Relaxed structures from a DFT study of these cases:
- a C vacancy with 3 N in place of 3 Si beside it near the interface of SiO2 on the polar faces of 4H-SiC
- a C vacancy near the interface of SiO2 on the polar faces of 4H-SiC

They can include metastable forms and reference structures, such as a clean host or a free molecule. Learned potentials proposed many of the starting structures, and made any amorphous part.

A periodic cell (C90H8N3O63Si117, net moment 1 μB), relaxed in r2SCAN:
281
Lattice="11.0972 0 0 -0.4268 11.089 0 -0.8096 0.6209 25.9901" pbc="T T T"
C 4.047 4.651 0.518
C 3.155 7.646 0.642
C 4.924 1.647 0.66
C 0.959 5.321 0.746
C 6.142 6.882 0.72
C 8.259 9.051 0.718
C 10.837 0.133 0.78
C 7.946 1.063 0.755
C 1.872 2.401 0.777
C 9.999 3.071 0.801
C 7.017 3.909 0.8
C 9.17 6.089 0.828
C 0.168 8.31 0.822
C 5.289 9.835 0.802
C 2.303 10.582 0.776
Si 3.614 2.914 1.248
Si 2.742 5.872 1.187
Si 5.722 5.149 1.314
Si 7.017 10.343 1.291
Si 1.445 0.682 1.4
Si 6.581 2.194 1.371
Si 0.591 3.598 1.401
Si 8.723 4.339 1.406
Si 7.838 7.343 1.368
Si 4.862 8.104 1.353
Si 1.881 8.839 1.36
Si 9.967 9.522 1.395
Si 4.019 11.062 1.382
Si 9.619 1.385 1.512
Si -0.239 6.604 1.453
C 2.739 5.864 3.147
C 3.605 2.917 3.181
C 5.712 5.132 3.217
C 4.862 8.093 3.24
C 7.015 10.334 3.214
C 1.453 0.69 3.283
C 9.585 1.407 3.349
C 6.575 2.17 3.26
C 0.603 3.628 3.281
C 8.72 4.377 3.28
C -0.237 6.59 3.307
C 7.859 7.341 3.253
C 1.889 8.827 3.251
C 9.982 9.544 3.279
C 4.016 11.056 3.264
Si 2.326 4.145 3.841
Si 6.149 0.447 3.889
Si 3.169 1.2 3.885
Si 0.192 1.915 3.943
Si 8.281 2.653 3.909
Si 5.291 3.408 3.865
Si 10.43 4.861 3.914
Si 7.423 5.614 3.875
Si 4.437 6.363 3.852
Si 1.482 7.092 3.868
Si 9.567 7.825 3.905
Si 6.575 8.595 3.861
Si 3.59 9.328 3.89
Si 0.602 10.049 3.902
Si 8.705 10.772 3.922
C 6.139 0.434 5.787
C 3.165 1.199 5.798
C 0.178 1.916 5.821
C 8.274 2.651 5.789
C 5.293 3.403 5.768
C 2.327 4.147 5.753
C 10.427 4.862 5.797
C 7.429 5.617 5.769
C 4.447 6.366 5.766
C 1.477 7.093 5.763
C 9.57 7.828 5.786
C 6.574 8.593 5.766
C 3.588 9.325 5.787
C 0.603 10.055 5.798
C 8.697 10.777 5.807
Si 1.462 0.696 6.437
Si 9.551 1.417 6.415
Si 6.559 2.155 6.397
Si 3.597 2.922 6.426
Si 0.63 3.642 6.411
Si 8.707 4.376 6.401
Si 5.724 5.125 6.396
Si 2.748 5.866 6.4
Si -0.233 6.595 6.387
Si 7.851 7.351 6.382
Si 4.872 8.099 6.409
Si 1.887 8.818 6.409
Si 9.99 9.553 6.418
Si 6.987 10.307 6.441
Si 4.007 11.047 6.441
C 1.457 0.707 8.332
C 9.54 1.417 8.288
C 6.545 2.136 8.269
C 3.603 2.939 8.337
C 0.644 3.637 8.297
C 8.707 4.366 8.285
C 5.734 5.119 8.291
C 2.746 5.87 8.293
C -0.232 6.594 8.26
C 7.851 7.361 8.255
C 4.878 8.106 8.315
C 1.881 8.815 8.296
C 9.987 9.56 8.299
C 6.975 10.322 8.352
C 3.975 11.04 8.357
Si 9.142 6.131 8.844
Si 10.032 3.125 8.874
Si 6.976 3.818 8.894
Si 1.042 5.362 8.921
Si 6.161 6.854 8.908
Si 3.174 7.596 8.93
Si 0.169 8.313 8.915
Si 8.268 9.081 8.925
Si -0.698 11.294 8.925
Si 7.825 0.979 8.973
Si 4.849 1.681 8.986
Si 1.935 2.428 8.991
Si 4.029 4.666 8.952
Si 5.258 9.843 9.011
Si 2.267 10.532 8.962
C 10.063 3.119 10.727
N 4.086 4.879 10.703
C 9.146 6.136 10.69
N 2.047 10.456 10.705
C 6.979 3.677 10.781
C 1.074 5.343 10.823
C 6.185 6.813 10.789
C 3.169 7.621 10.825
C 0.155 8.29 10.802
C 8.249 9.108 10.813
C -0.72 11.301 10.807
C 7.79 1.125 10.924
C 1.976 2.417 10.958
C 5.22 9.829 10.979
Si 8.726 4.36 11.116
Si 5.739 5.051 11.336
Si 1.446 0.625 11.385
Si 2.791 5.863 11.412
Si -0.263 6.557 11.408
Si 7.868 7.329 11.405
Si 1.859 8.834 11.392
Si 9.984 9.559 11.407
Si 9.574 1.471 11.484
N 6.877 2.257 11.499
Si 0.604 3.634 11.487
Si 4.893 8.035 11.498
Si 6.985 10.386 11.481
C 3.241 2.502 11.742
C 4.528 10.851 11.794
C 8.748 4.358 12.834
C 6.675 2.204 13.044
C 1.478 0.611 13.219
C 3.488 2.854 13.196
C 5.778 5.06 13.185
C 4.1 10.879 13.22
C 2.796 5.831 13.306
C -0.283 6.527 13.309
C 7.891 7.269 13.298
C 1.885 8.793 13.258
C 10.011 9.548 13.272
C 7.051 10.284 13.344
C 0.544 3.622 13.414
C 4.932 8.013 13.425
C 9.604 1.46 13.451
Si 5.298 3.348 13.684
Si 6.217 0.484 13.804
Si 3.205 1.054 13.782
Si 7.608 5.428 13.78
Si 8.353 2.888 13.862
Si 10.182 4.797 13.877
Si 4.551 6.254 13.895
Si 1.438 7.057 13.857
Si 9.594 7.805 13.855
Si 0.617 10.008 13.877
Si 8.748 10.787 13.94
Si 0.262 1.856 13.982
Si 2.23 4.173 13.988
Si 6.669 8.53 13.982
Si 3.571 9.166 14.012
C 8.673 4.412 15.154
O 5.387 3.463 15.348
H 1.334 7.133 15.309
O 6.094 0.664 15.421
O 3.064 0.911 15.435
O 4.81 6.049 15.509
O 9.555 7.947 15.484
O 0.696 10.179 15.519
O 0.55 1.645 15.63
O 1.992 4.46 15.611
O 7.016 8.585 15.613
O 3.325 8.902 15.631
O 8.764 10.541 15.571
Si 8.523 9.03 16.133
Si 1.646 0.505 16.155
H 8.628 4.448 16.238
Si 5.18 4.715 16.37
Si 6.22 0.816 17.024
H 10.448 1.695 17.078
Si 2.436 5.065 17.056
O 2.521 6.677 17.071
Si 3.093 8.196 17.09
O 7.464 1.813 17.285
O 3.895 4.409 17.309
O 6.318 5.031 17.474
O 4.891 1.506 17.671
O 8.845 9 17.691
O 6.038 10.427 17.676
O 4.555 8.18 17.76
O 1.361 11.468 17.759
O 10.031 1.471 17.921
O 2.066 9.019 18.039
Si 8.64 2.141 18.349
O 1.54 4.553 18.302
O 8.811 3.762 18.475
Si 5.625 9.098 18.528
O 9.006 6.492 18.648
Si 8.448 8.001 18.893
O 6.834 8.095 18.914
Si 1.522 10.286 18.895
Si 4.551 2.209 19.102
Si 5.904 4.99 19.085
O 2.984 2.568 19.284
O 5.461 3.481 19.421
Si 8.735 5.08 19.419
H 4.874 5.963 19.433
Si 1.887 3.69 19.645
O 0.098 10.052 19.621
O 8.176 1.459 19.746
O 4.984 9.593 19.914
O 7.228 5.239 19.983
O 2.573 10.595 20.111
O 4.994 1.147 20.225
O 0.512 3.011 20.174
O 9.083 8.589 20.245
O 9.777 4.878 20.633
Si 4.119 10.745 20.616
Si -0.978 9.706 20.785
O 2.429 4.647 20.869
Si 8.672 1.169 21.254
Si -0.529 3.613 21.277
O 9.262 10.99 21.279
O 9.52 2.478 21.718
O 1.058 6.702 21.757
O -0.208 9.037 22.047
O 7.352 0.936 22.19
Si 1.65 5.245 22.17
O 4.548 10.658 22.178
O 0.398 4.225 22.48
Si 0.202 7.653 22.753
Si 5.622 11.527 23.048
O 9.97 6.82 23.213
O 2.527 5.492 23.51
O 5.191 1.56 23.809
O 1.147 7.936 24.045
O 8.825 4.488 24.118
O 9.742 2.054 24.332
O 4.141 3.716 24.252
O 5.066 6.016 24.326
O 3.929 8.213 24.287
O 6.668 8.265 24.304
O 6.156 10.672 24.3
O -0.012 11.269 24.349
O 2.61 1.614 24.387
O 2.375 10.144 24.353
O 8.702 10.395 24.352
Si 9.588 5.905 24.486
Si 3.674 5.186 24.62
Si 4.078 2.213 24.759
Si 5.308 7.536 24.842
Si 2.432 8.587 24.781
Si 7.305 9.694 24.852
Si 1.487 11.348 24.923
Si 9.619 11.651 24.905
Si 8.78 3.148 25.063
O 7.421 2.171 25.344
O -0.098 5.689 25.303
O 8.548 6.794 25.369
H 0.979 3.032 25.672
H 6.236 4.515 25.695
H -0.662 8.884 25.717
H 4.448 10.468 25.699

A periodic cell (C90H8N3O63Si117, charge +1), relaxed in r2SCAN:
281
Lattice="11.0972 0 0 -0.4268 11.089 0 -0.8096 0.6209 25.9901" pbc="T T T"
C 4.038 4.659 0.519
C 3.147 7.654 0.647
C 4.916 1.654 0.666
C 0.95 5.329 0.749
C 6.132 6.891 0.727
C 8.251 9.06 0.725
C 10.828 0.143 0.788
C 7.936 1.072 0.763
C 1.863 2.409 0.783
C 9.989 3.079 0.808
C 7.008 3.917 0.808
C 9.162 6.097 0.834
C 0.16 8.319 0.829
C 5.281 9.843 0.81
C 2.295 10.591 0.782
Si 3.607 2.922 1.246
Si 2.734 5.88 1.186
Si 5.712 5.157 1.315
Si 7.009 10.352 1.294
Si 1.437 0.69 1.402
Si 6.571 2.202 1.376
Si 0.582 3.607 1.402
Si 8.714 4.346 1.411
Si 7.829 7.351 1.371
Si 4.852 8.113 1.357
Si 1.874 8.848 1.363
Si 9.958 9.531 1.397
Si 4.011 11.071 1.386
Si 9.609 1.395 1.518
Si -0.248 6.613 1.454
C 3.597 2.925 3.188
C 5.703 5.14 3.225
C 2.731 5.872 3.153
C 7.005 10.343 3.224
C 1.444 0.699 3.29
C 6.565 2.178 3.271
C 0.594 3.636 3.288
C 8.709 4.383 3.29
C -0.245 6.598 3.312
C 7.85 7.349 3.26
C 4.853 8.104 3.25
C 1.882 8.836 3.26
C 9.973 9.553 3.285
C 4.008 11.066 3.274
C 9.573 1.417 3.36
Si 2.317 4.154 3.839
Si 6.14 0.457 3.895
Si 3.159 1.21 3.885
Si 0.182 1.924 3.944
Si 8.267 2.66 3.918
Si 5.283 3.417 3.868
Si 10.419 4.87 3.914
Si 7.414 5.623 3.877
Si 4.428 6.372 3.854
Si 1.474 7.101 3.869
Si 9.558 7.833 3.906
Si 6.567 8.603 3.864
Si 3.582 9.34 3.896
Si 0.593 10.056 3.902
Si 8.696 10.78 3.925
C 6.129 0.445 5.805
C 3.155 1.209 5.807
C 0.167 1.924 5.826
C 8.255 2.657 5.812
C 5.283 3.413 5.781
C 2.318 4.157 5.761
C 10.415 4.871 5.8
C 7.42 5.625 5.776
C 4.439 6.378 5.774
C 1.469 7.103 5.768
C 9.562 7.835 5.791
C 6.567 8.602 5.774
C 3.581 9.342 5.808
C 0.594 10.062 5.803
C 8.688 10.784 5.815
Si 1.448 0.701 6.432
Si 9.541 1.423 6.417
Si 6.538 2.163 6.416
Si 3.586 2.933 6.417
Si 0.617 3.653 6.403
Si 8.697 4.386 6.405
Si 5.717 5.138 6.398
Si 2.74 5.879 6.4
Si -0.241 6.603 6.387
Si 7.845 7.359 6.384
Si 4.867 8.11 6.414
Si 1.877 8.827 6.412
Si 9.981 9.559 6.418
Si 6.981 10.313 6.444
Si 3.998 11.065 6.448
C 1.444 0.709 8.332
C 9.529 1.423 8.294
C 6.509 2.14 8.329
C 3.587 2.954 8.345
C 0.63 3.65 8.29
C 8.7 4.372 8.293
C 5.729 5.13 8.299
C 2.74 5.882 8.296
C -0.237 6.6 8.264
C 7.847 7.368 8.26
C 4.873 8.12 8.325
C 1.875 8.824 8.303
C 9.98 9.564 8.304
C 6.97 10.329 8.361
C 3.966 11.071 8.406
Si 9.139 6.137 8.847
Si 10.026 3.13 8.873
Si 6.974 3.835 8.906
Si 4.024 4.687 8.95
Si 1.038 5.37 8.919
Si 6.159 6.867 8.912
Si 3.171 7.607 8.933
Si 0.163 8.317 8.917
Si 8.263 9.085 8.925
Si 10.388 11.297 8.922
Si 7.822 0.979 8.985
Si 4.797 1.715 9.005
Si 1.907 2.436 8.959
Si 5.257 9.854 9.018
Si 2.252 10.536 8.968
C 10.081 3.115 10.729
N 4.088 4.89 10.707
C 9.15 6.136 10.695
N 2.057 10.457 10.72
C 6.994 3.678 10.79
C 1.083 5.339 10.824
C 6.189 6.818 10.792
C 3.178 7.63 10.831
C 0.157 8.289 10.807
C 8.245 9.11 10.818
C -0.713 11.302 10.806
C 7.804 1.121 10.932
C 2.015 2.414 10.919
C 5.197 9.847 10.993
Si 8.742 4.359 11.122
Si 5.753 5.059 11.338
Si 1.444 0.626 11.385
Si 2.798 5.877 11.411
Si -0.258 6.554 11.412
Si 7.875 7.326 11.412
Si 1.861 8.829 11.401
Si 9.989 9.559 11.412
Si 9.587 1.471 11.491
N 6.884 2.245 11.5
C 3.344 2.61 11.541
Si 0.62 3.627 11.487
Si 4.905 8.037 11.515
Si 6.998 10.381 11.493
C 4.421 10.854 11.737
C 8.768 4.352 12.839
C 3.558 2.82 13.041
C 6.702 2.194 13.051
C 1.489 0.617 13.209
C 5.802 5.061 13.182
C 4.099 10.874 13.177
C 2.817 5.821 13.304
C -0.267 6.524 13.312
C 7.908 7.266 13.302
C 1.902 8.79 13.266
C 10.024 9.548 13.275
C 0.561 3.612 13.406
C 4.95 8.003 13.435
C 7.057 10.28 13.352
C 9.619 1.456 13.456
Si 5.327 3.344 13.649
Si 6.236 0.477 13.819
Si 3.209 1.058 13.76
Si 7.628 5.425 13.785
Si 8.376 2.884 13.87
Si 2.25 4.154 13.949
Si 10.199 4.795 13.883
Si 4.572 6.243 13.903
Si 1.452 7.05 13.868
Si 9.61 7.803 13.862
Si 0.633 10.008 13.879
Si 0.273 1.853 13.989
Si 6.685 8.519 13.995
Si 3.593 9.151 14.023
Si 8.762 10.783 13.951
C 8.688 4.404 15.16
O 5.35 3.44 15.312
H 1.343 7.115 15.318
O 6.055 0.641 15.419
O 3.074 0.954 15.408
O 4.833 6.029 15.511
O 9.573 7.948 15.487
O 0.725 10.193 15.512
O 0.562 1.648 15.63
O 2.064 4.407 15.576
O 7.033 8.578 15.618
O 3.336 8.891 15.635
O 8.774 10.536 15.576
Si 8.539 9.024 16.146
Si 1.668 0.517 16.157
H 8.644 4.438 16.244
Si 5.19 4.683 16.362
Si 6.213 0.795 17.03
Si 2.457 5.033 17.041
O 2.533 6.647 17.043
H 10.456 1.693 17.094
Si 3.095 8.173 17.096
O 7.468 1.785 17.264
O 3.914 4.386 17.31
O 6.34 4.979 17.454
O 4.89 1.494 17.67
O 8.861 8.993 17.699
O 6.031 10.403 17.665
O 4.552 8.159 17.77
O 1.393 11.457 17.753
O 10.025 1.442 17.921
O 2.053 8.993 18.027
Si 8.636 2.122 18.343
O 1.542 4.518 18.268
O 8.815 3.742 18.455
Si 5.63 9.076 18.533
O 9.016 6.475 18.631
Si 8.46 7.982 18.895
O 6.845 8.076 18.9
Si 1.528 10.266 18.892
Si 4.553 2.193 19.108
Si 5.917 4.964 19.07
O 2.988 2.558 19.285
O 5.472 3.46 19.421
Si 8.745 5.062 19.403
H 4.889 5.946 19.395
Si 1.885 3.678 19.634
O 0.1 10.048 19.612
O 8.161 1.448 19.739
O 5.003 9.575 19.921
O 7.238 5.224 19.966
O 2.585 10.562 20.102
O 4.995 1.125 20.223
O 0.513 2.995 20.16
O 9.096 8.565 20.245
O 9.785 4.861 20.617
Si 4.127 10.723 20.62
O 2.418 4.652 20.846
Si -0.975 9.697 20.78
Si 8.664 1.157 21.247
Si -0.526 3.596 21.268
O 9.251 10.975 21.263
O 9.52 2.462 21.707
O 1.05 6.699 21.757
O -0.202 9.039 22.045
O 7.348 0.928 22.188
Si 1.645 5.241 22.159
O 4.548 10.645 22.183
O 0.4 4.212 22.469
Si 0.201 7.653 22.753
Si 5.617 11.524 23.049
O 9.966 6.826 23.217
O 2.527 5.482 23.498
O 5.181 1.558 23.804
O 1.146 7.935 24.047
O 8.814 4.498 24.125
O 9.727 2.062 24.337
O 4.152 3.721 24.262
O 5.059 6.026 24.331
O 3.924 8.225 24.294
O 6.663 8.271 24.313
O 6.15 10.681 24.31
O 2.603 1.625 24.395
O 2.364 10.152 24.358
O 8.697 10.401 24.361
O -0.021 11.282 24.356
Si 9.58 5.913 24.489
Si 3.67 5.19 24.615
Si 4.075 2.217 24.759
Si 5.301 7.545 24.845
Si 2.425 8.595 24.782
Si 7.299 9.7 24.857
Si 1.479 11.359 24.926
Si 9.61 11.661 24.908
Si 8.767 3.157 25.066
O -0.106 5.692 25.309
O 7.407 2.181 25.353
O 8.544 6.803 25.377
H 0.97 3.04 25.678
H 6.226 4.521 25.703
H -0.668 8.894 25.723
H 4.44 10.477 25.707

A periodic cell (C90H8N3O63Si117, charge +2, net moment 1 μB), relaxed in r2SCAN:
281
Lattice="11.0972 0 0 -0.4268 11.089 0 -0.8096 0.6209 25.9901" pbc="T T T"
C 4.046 4.654 0.517
C 3.154 7.649 0.642
C 4.921 1.651 0.66
C 0.957 5.325 0.744
C 6.14 6.886 0.72
C 8.259 9.053 0.719
C 10.835 0.137 0.78
C 7.943 1.066 0.755
C 1.869 2.405 0.778
C 9.995 3.074 0.802
C 7.015 3.913 0.801
C 9.169 6.092 0.83
C 0.166 8.313 0.824
C 5.287 9.838 0.803
C 2.301 10.585 0.775
Si 3.612 2.918 1.237
Si 2.74 5.876 1.177
Si 5.719 5.154 1.305
Si 4.86 8.107 1.346
Si 7.016 10.346 1.281
Si 1.442 0.685 1.391
Si 6.578 2.197 1.363
Si 0.588 3.602 1.393
Si 8.721 4.341 1.401
Si -0.241 6.608 1.448
Si 7.836 7.346 1.363
Si 1.88 8.843 1.353
Si 9.965 9.525 1.389
Si 4.016 11.066 1.374
Si 9.617 1.388 1.507
C 2.737 5.867 3.149
C 3.603 2.921 3.183
C 5.711 5.136 3.219
C 4.86 8.097 3.243
C 7.013 10.336 3.215
C 1.45 0.693 3.284
C 6.573 2.173 3.262
C 0.601 3.631 3.284
C 8.717 4.38 3.284
C -0.238 6.593 3.31
C 7.857 7.344 3.257
C 1.887 8.83 3.254
C 9.98 9.547 3.281
C 4.014 11.06 3.265
C 9.581 1.411 3.353
Si 2.323 4.15 3.828
Si 4.434 6.366 3.843
Si 6.148 0.45 3.876
Si 3.165 1.204 3.87
Si 0.189 1.918 3.935
Si 8.278 2.656 3.902
Si 5.29 3.413 3.853
Si 10.427 4.864 3.906
Si 7.421 5.618 3.868
Si 1.48 7.095 3.861
Si 9.565 7.827 3.898
Si 6.574 8.598 3.853
Si 3.587 9.331 3.879
Si 0.599 10.052 3.893
Si 8.703 10.774 3.914
C 6.138 0.438 5.789
C 3.161 1.203 5.797
C 0.175 1.919 5.823
C 8.27 2.654 5.796
C 5.292 3.408 5.771
C 2.324 4.152 5.756
C 10.423 4.865 5.801
C 7.427 5.62 5.774
C 4.445 6.37 5.771
C 1.475 7.097 5.768
C 9.568 7.83 5.789
C 6.572 8.596 5.769
C 3.585 9.329 5.792
C 0.6 10.058 5.801
C 8.695 10.779 5.811
Si 1.456 0.697 6.423
Si 9.549 1.419 6.406
Si 6.558 2.159 6.38
Si 3.593 2.928 6.395
Si 0.625 3.647 6.399
Si 8.705 4.381 6.395
Si 5.723 5.132 6.389
Si 2.746 5.872 6.393
Si -0.235 6.598 6.38
Si 7.85 7.354 6.375
Si 4.871 8.102 6.397
Si 1.882 8.821 6.401
Si 9.987 9.555 6.409
Si 6.987 10.308 6.428
Si 4.004 11.051 6.41
C 1.453 0.707 8.337
C 9.537 1.42 8.292
C 6.54 2.138 8.286
C 3.599 2.945 8.337
C 0.641 3.642 8.299
C 8.706 4.368 8.292
C 5.732 5.124 8.302
C 2.746 5.873 8.3
C -0.233 6.596 8.264
C 7.85 7.364 8.259
C 4.875 8.111 8.32
C 1.879 8.818 8.302
C 9.984 9.562 8.303
C 6.973 10.325 8.359
C 3.971 11.049 8.365
Si 9.141 6.133 8.842
Si 4.837 1.69 8.894
Si 10.03 3.127 8.87
Si 6.978 3.826 8.894
Si 4.029 4.674 8.946
Si 1.04 5.368 8.916
Si 6.162 6.862 8.903
Si 3.172 7.599 8.925
Si 0.165 8.314 8.91
Si 8.268 9.08 8.917
Si -0.704 11.294 8.915
Si 7.83 0.976 8.971
Si 1.924 2.43 8.956
Si 5.258 9.846 8.979
Si 2.26 10.531 8.953
C 10.07 3.116 10.731
N 4.075 4.842 10.724
C 9.144 6.136 10.694
N 2.077 10.462 10.72
C 6.981 3.67 10.786
C 1.075 5.344 10.827
C 6.179 6.821 10.792
C 3.178 7.622 10.831
C 0.157 8.293 10.806
C 8.246 9.11 10.817
C -0.711 11.307 10.806
C 7.797 1.121 10.931
C 2.007 2.437 10.947
C 5.194 9.867 10.984
Si 8.731 4.359 11.121
Si 5.743 5.051 11.339
Si 1.442 0.614 11.388
Si 2.789 5.864 11.418
Si -0.266 6.559 11.412
Si 7.871 7.324 11.412
Si 1.858 8.825 11.397
Si 9.991 9.56 11.413
Si 9.584 1.474 11.494
N 6.875 2.238 11.509
Si 0.591 3.648 11.497
Si 4.895 8.023 11.515
Si 7.022 10.387 11.498
C 3.232 2.634 11.688
C 4.409 10.741 11.789
C 8.753 4.355 12.839
C 6.691 2.197 13.059
C 3.512 2.847 13.114
C 1.477 0.616 13.212
C 5.787 5.063 13.184
C 4.096 10.899 13.178
C 2.804 5.828 13.315
C -0.278 6.529 13.314
C 7.897 7.267 13.303
C 1.895 8.798 13.266
C 10.017 9.55 13.277
C 0.543 3.622 13.415
C 4.941 8.012 13.432
C 7.053 10.281 13.353
C 9.609 1.458 13.46
Si 5.326 3.356 13.684
Si 6.26 0.487 13.843
Si 3.177 1.056 13.784
Si 7.617 5.429 13.79
Si 8.371 2.893 13.879
Si 10.181 4.803 13.888
Si 4.56 6.248 13.911
Si 1.437 7.058 13.875
Si 9.599 7.806 13.868
Si 0.619 10.009 13.888
Si 0.26 1.861 13.997
Si 2.208 4.188 13.997
Si 6.681 8.518 14.002
Si 3.575 9.133 14.035
Si 8.761 10.784 13.96
C 8.675 4.411 15.165
O 5.354 3.457 15.336
H 1.333 7.136 15.325
O 6.043 0.646 15.43
O 3.073 0.939 15.418
O 4.831 6.045 15.513
O 9.562 7.951 15.49
O 0.714 10.198 15.518
O 0.57 1.658 15.63
O 2.009 4.443 15.609
O 7.024 8.582 15.621
O 3.333 8.913 15.639
O 8.765 10.536 15.58
Si 1.656 0.518 16.176
H 8.631 4.446 16.25
Si 8.53 9.026 16.159
Si 5.181 4.708 16.386
O 2.522 6.674 17.045
Si 6.212 0.804 17.051
H 10.471 1.758 17.123
Si 2.435 5.061 17.072
Si 3.095 8.193 17.113
O 7.468 1.794 17.263
O 3.893 4.405 17.307
O 6.327 5.008 17.473
O 4.885 1.501 17.677
O 8.852 8.995 17.707
O 6.034 10.409 17.67
O 4.561 8.167 17.759
O 1.382 11.47 17.765
O 10.022 1.456 17.921
O 2.061 9.021 18.035
O 1.532 4.546 18.3
Si 8.632 2.133 18.353
O 8.804 3.754 18.457
Si 5.627 9.084 18.544
O 9.007 6.481 18.637
Si 8.454 7.987 18.911
O 6.839 8.084 18.914
Si 1.52 10.282 18.913
Si 4.547 2.201 19.119
Si 5.914 4.978 19.096
O 2.982 2.569 19.278
O 5.466 3.469 19.419
Si 8.744 5.069 19.415
H 4.881 5.954 19.423
O 0.088 10.052 19.613
O 8.157 1.449 19.74
Si 1.882 3.684 19.656
O 4.977 9.582 19.917
O 7.239 5.23 19.984
O 2.571 10.582 20.121
O 4.989 1.133 20.23
O 0.512 2.996 20.173
O 9.089 8.573 20.257
O 9.79 4.868 20.619
Si 4.117 10.733 20.633
Si -0.979 9.704 20.791
O 2.425 4.648 20.866
Si 8.662 1.163 21.253
Si -0.528 3.602 21.28
O 9.253 10.985 21.269
O 9.51 2.473 21.708
O 1.053 6.702 21.756
O -0.198 9.044 22.048
O 7.346 0.928 22.189
Si 1.645 5.246 22.171
O 4.548 10.645 22.189
O 0.398 4.219 22.479
Si 0.203 7.655 22.753
Si 5.62 11.522 23.054
O 9.968 6.827 23.214
O 2.525 5.492 23.509
O 5.187 1.557 23.808
O 1.146 7.936 24.048
O 8.819 4.495 24.12
O 9.737 2.058 24.33
O 4.146 3.719 24.254
O 5.067 6.019 24.329
O 3.93 8.218 24.288
O 6.671 8.265 24.304
O 6.155 10.676 24.312
O -0.015 11.272 24.349
O 2.604 1.622 24.389
O 2.376 10.149 24.353
O 8.702 10.395 24.353
Si 9.585 5.911 24.483
Si 3.675 5.189 24.612
Si 4.075 2.216 24.752
Si 5.309 7.539 24.836
Si 2.432 8.591 24.774
Si 7.306 9.693 24.849
Si 1.485 11.352 24.916
Si 9.616 11.654 24.899
Si 8.775 3.152 25.058
O 7.416 2.175 25.347
O -0.102 5.687 25.305
O 8.55 6.801 25.374
H 0.976 3.035 25.672
H 6.234 4.52 25.696
H -0.664 8.886 25.718
H 4.446 10.47 25.7
